Relaxed surfaces of CeCaV2O8 (I-4m2)

Miller indices refer to the conventional cell with roughly a = 7.2 Å, c = 6.4 Å. A slab's termination, or an adsorbate's site, needn't be the most stable one. Unless it was free, the lattice is the bulk crystal's, which may come from another functional.

A (100) slab (3 Ca, 3 Ce, 24 O and 6 V atoms), relaxed in r2SCAN:
36
Lattice="6.344 0 0 0 7.2008 0 0 0 25.4698" pbc="T T F"
O 0.539 0 7.911
O 1.236 3.6 7.865
O 5.196 2.319 8.967
V 6.331 3.6 9.021
O 5.196 4.882 8.967
V 1.599 0 9.146
O 2.691 1.361 9.094
O 2.691 5.839 9.094
Ca 4.819 0 9.196
Ce 3.088 3.6 9.199
O 1.044 3.6 10.388
O 0.547 0 10.535
O 4.288 0 11.444
O 3.671 3.6 11.386
Ce 0.015 0 12.735
V 3.172 0 12.735
O 2.062 1.297 12.735
O 5.784 2.267 12.735
Ca 1.536 3.6 12.735
V 4.734 3.6 12.735
O 5.784 4.933 12.735
O 2.062 5.904 12.735
O 4.288 0 14.026
O 3.671 3.6 14.084
O 0.547 0 14.935
O 1.044 3.6 15.082
V 1.599 0 16.323
Ca 4.819 0 16.273
Ce 3.088 3.6 16.271
O 2.691 1.361 16.375
V 6.331 3.6 16.449
O 2.691 5.839 16.375
O 5.196 2.319 16.503
O 5.196 4.882 16.503
O 0.539 0 17.559
O 1.236 3.6 17.605

A (310) slab (5 Ca, 5 Ce, 40 O and 10 V atoms), relaxed in r2SCAN with the first 24 atoms held:
60
Lattice="6.344 0 0 -3.172 11.3855 0 0 0 28.3237" pbc="T T F"
O 2.639 4.691 12.002
O -2.05 10.978 12.344
V 1.586 3.416 12.427
Ca 4.758 3.416 12.427
O 1.122 7.238 12.51
O 2.639 2.14 12.852
O 5.222 1.221 13.158
O 3.705 7.545 13.429
V 0 0 13.565
Ce 3.172 0 13.565
O 0.533 3.841 13.702
O 2.05 10.164 13.973
O -0.533 9.245 14.279
O 4.293 4.147 14.621
V -1.586 7.97 14.704
Ca 1.586 7.97 14.704
O 1.122 0.407 14.787
O -0.533 6.694 15.129
O 2.05 5.775 15.435
O 3.705 0.713 15.706
Ce 0 4.554 15.843
V 3.172 4.554 15.843
O 3.705 8.395 15.979
O 2.05 3.333 16.25
O 4.512 2.023 7.785
O 1.921 3.342 8.465
V 3.21 2.287 8.88
O 0.574 9.797 8.952
Ce 0.035 2.161 9.14
O 2.155 0.977 9.27
O 5.923 0.114 9.627
O 1.244 6.422 10.12
V 1.62 10.211 10.125
O 4.25 2.743 10.174
Ca -1.478 10.238 10.233
O 2.727 8.926 10.515
O -1.106 8.002 10.775
O 0.519 2.954 11.126
V 0.029 6.802 11.236
Ce 3.135 6.879 11.404
O 0.584 10.658 11.415
O -1.116 5.571 11.572
O -0.49 2.459 16.607
O 1.04 8.766 16.895
Ca 1.633 1.156 16.979
V 4.763 1.167 17.016
O 4.269 5.003 17.054
O 2.688 11.289 17.492
O -1.164 10.413 17.84
O 0.516 5.221 17.87
Ce 3.064 9.113 18.104
O 3.703 1.578 18.183
V -0.034 9.181 18.188
O -1.173 7.98 18.652
O 2.595 7.14 18.848
V 1.547 5.727 19.236
Ca 4.729 5.769 19.172
O 1.17 9.578 19.308
O 2.707 4.647 19.7
O 0.393 5.971 20.394
